Relaxed structures from a DFT study of interstitial H at the antiphase boundary on (110) in AlAs (F-43m)

They can include metastable forms and reference structures, such as a clean host or a free molecule. Learned potentials proposed many of the starting structures, and made any amorphous part.

A guest at one site (Al108As108H, charge +1), relaxed in r2SCAN:
217
Lattice="0 11.3577 0 -12.0466 0 0 0 0 36.3408" pbc="T T T"
Al -10.039 3.04 0.841
Al -6.025 3.029 0.891
Al -2.006 3.029 0.89
As -4.016 4.44 0.87
As -8.029 4.452 0.875
As -0.002 4.452 0.875
Al -10.039 8.713 0.887
Al -6.018 8.712 0.887
Al -2.013 8.712 0.887
As -8.027 10.126 0.864
As -4.015 10.135 0.881
As -0.004 10.126 0.864
As -10.039 1.598 2.833
Al -8.021 0.192 2.857
Al -4.016 0.196 2.883
Al -0.01 0.191 2.857
As -6.022 1.617 2.918
As -2.009 1.617 2.918
Al -8.026 5.879 2.873
Al -4.016 5.86 2.865
Al -0.005 5.879 2.873
As -10.039 7.286 2.902
As -6.012 7.282 2.899
As -2.019 7.282 2.899
Al -10.039 3.08 4.789
As -8.009 10.095 4.826
As -0.022 10.095 4.826
Al -6.023 3.068 4.917
Al -2.008 3.068 4.917
As -8.03 4.475 4.876
As -4.016 4.473 4.877
As -0.001 4.475 4.876
Al -10.039 8.722 4.906
Al -6.001 8.71 4.907
Al -2.03 8.709 4.907
As -4.016 10.146 4.884
As -10.039 1.324 6.493
Al -7.994 0.025 6.915
Al -0.037 0.025 6.915
As -6.029 1.549 6.889
As -2.002 1.549 6.889
As -10.039 7.218 6.897
As -6.025 7.209 6.899
As -2.006 7.209 6.899
Al -4.015 0.091 6.982
Al -12.037 5.752 6.989
Al -8.04 5.752 6.989
Al -4.015 5.75 6.986
H -10.039 2.132 7.975
Al -7.993 4.237 9.037
Al -4.015 4.172 8.97
Al -0.037 4.237 9.037
Al -12.037 9.868 8.963
Al -8.04 9.868 8.963
Al -4.015 9.87 8.966
As -6.029 2.714 9.063
As -2.002 2.714 9.063
As -10.039 8.402 9.054
As -6.025 8.412 9.053
As -2.006 8.412 9.053
As -10.039 2.939 9.46
Al -6.022 1.195 11.035
Al -2.008 1.195 11.035
Al -10.038 6.899 11.046
Al -6 6.911 11.044
Al -2.03 6.911 11.044
As -8.009 5.526 11.125
As -4.015 5.474 11.068
As -0.022 5.526 11.126
As -8.03 11.145 11.075
As -4.015 11.148 11.075
As 0 11.145 11.075
Al -10.038 1.183 11.163
As -6.022 2.646 13.034
As -2.008 2.646 13.034
As -10.038 8.334 13.049
As -10.038 2.666 13.119
Al -8.021 4.071 13.094
Al -4.015 4.067 13.069
Al -0.01 4.071 13.094
As -6.012 8.338 13.053
As -2.018 8.338 13.053
Al -8.026 9.742 13.079
Al -0.004 9.742 13.079
Al -4.015 9.761 13.087
Al -10.038 1.223 15.111
Al -6.024 1.234 15.061
Al -2.006 1.234 15.061
As -8.027 5.495 15.088
As -4.015 5.485 15.071
As -0.003 5.495 15.088
Al -10.038 6.907 15.064
Al -6.018 6.909 15.065
Al -2.012 6.909 15.065
As -8.029 11.169 15.077
As -4.015 11.18 15.082
As -0.002 11.169 15.077
As -10.038 2.655 17.105
As -6.024 2.651 17.076
As -2.007 2.651 17.076
Al -8.029 4.071 17.084
Al -4.015 4.068 17.072
Al -0.002 4.071 17.084
As -10.038 8.329 17.076
As -6.02 8.329 17.077
As -2.011 8.329 17.077
Al -8.028 9.745 17.074
Al -0.002 9.745 17.074
Al -4.015 9.751 17.075
Al -10.038 1.224 19.103
Al -6.023 1.227 19.086
Al -2.007 1.227 19.086
As -8.03 5.493 19.081
As -4.015 5.489 19.073
As 0 5.493 19.081
Al -10.038 6.908 19.087
Al -6.021 6.907 19.087
Al -2.009 6.907 19.087
As -8.03 11.167 19.075
As -4.015 11.17 19.076
As 0 11.167 19.075
As -6.023 2.648 21.106
As -2.007 2.648 21.106
As -10.038 2.65 21.116
Al -8.03 4.063 21.07
Al -4.015 4.062 21.065
Al 0 4.063 21.07
As -10.038 8.328 21.107
As -6.022 8.327 21.107
As -2.009 8.327 21.107
Al -8.029 9.74 21.067
Al -4.015 9.743 21.067
Al -0.001 9.74 21.067
Al -10.039 1.199 23.105
Al -6.023 1.2 23.1
Al -2.008 1.2 23.1
As -8.03 5.477 23.066
As -4.015 5.474 23.063
As 0 5.477 23.066
Al -10.038 6.88 23.101
Al -6.022 6.879 23.101
Al -2.009 6.879 23.101
As -8.03 11.154 23.064
As -4.015 11.155 23.064
As 0 11.154 23.064
As -10.039 2.727 25.073
As -6.023 2.725 25.072
As -2.008 2.725 25.072
As -10.039 8.406 25.072
As -6.022 8.404 25.072
As -2.008 8.404 25.072
Al -8.03 4.181 25.153
Al -4.015 4.181 25.152
Al -0.001 4.181 25.153
Al -8.03 9.859 25.151
Al -4.015 9.86 25.153
Al -0.001 9.859 25.152
Al -8.03 0.082 27.14
Al -4.015 0.082 27.141
Al -0.001 0.082 27.14
Al -8.03 5.762 27.141
Al -4.015 5.76 27.14
Al -0.001 5.762 27.141
As -10.039 1.536 27.219
As -6.023 1.537 27.221
As -2.008 1.537 27.221
As -10.039 7.215 27.22
As -6.022 7.216 27.221
As -2.008 7.216 27.221
Al -10.039 3.064 29.188
Al -6.023 3.063 29.192
Al -2.008 3.063 29.192
As -8.031 4.466 29.228
As -4.015 4.466 29.228
As 0 4.466 29.228
Al -10.039 8.741 29.192
Al -6.022 8.742 29.192
Al -2.009 8.742 29.192
As -8.031 10.144 29.226
As -4.015 10.146 29.23
As 0 10.144 29.226
Al -8.03 0.2 31.223
Al -4.015 0.201 31.227
Al -0.001 0.2 31.223
As -10.039 1.613 31.177
As -6.023 1.615 31.187
As -2.007 1.615 31.187
Al -8.03 5.88 31.225
Al -4.015 5.878 31.225
Al -0.001 5.88 31.225
As -10.039 7.292 31.185
As -6.022 7.293 31.185
As -2.009 7.293 31.185
Al -10.039 3.039 33.19
Al -6.024 3.035 33.207
Al -2.007 3.035 33.207
As -8.03 4.453 33.217
As -4.015 4.45 33.217
As -0.001 4.454 33.217
Al -10.039 8.713 33.205
Al -6.021 8.713 33.205
Al -2.01 8.713 33.205
As -8.03 10.127 33.212
As -4.015 10.132 33.219
As -0.001 10.127 33.212
Al -8.029 0.192 35.209
Al -4.015 0.195 35.22
Al -0.002 0.192 35.209
As -10.039 1.608 35.188
As -6.024 1.612 35.217
As -2.007 1.612 35.217
Al -8.029 5.875 35.218
Al -4.016 5.87 35.217
Al -0.002 5.875 35.218
As -10.039 7.291 35.216
As -6.02 7.292 35.215
As -2.011 7.292 35.215
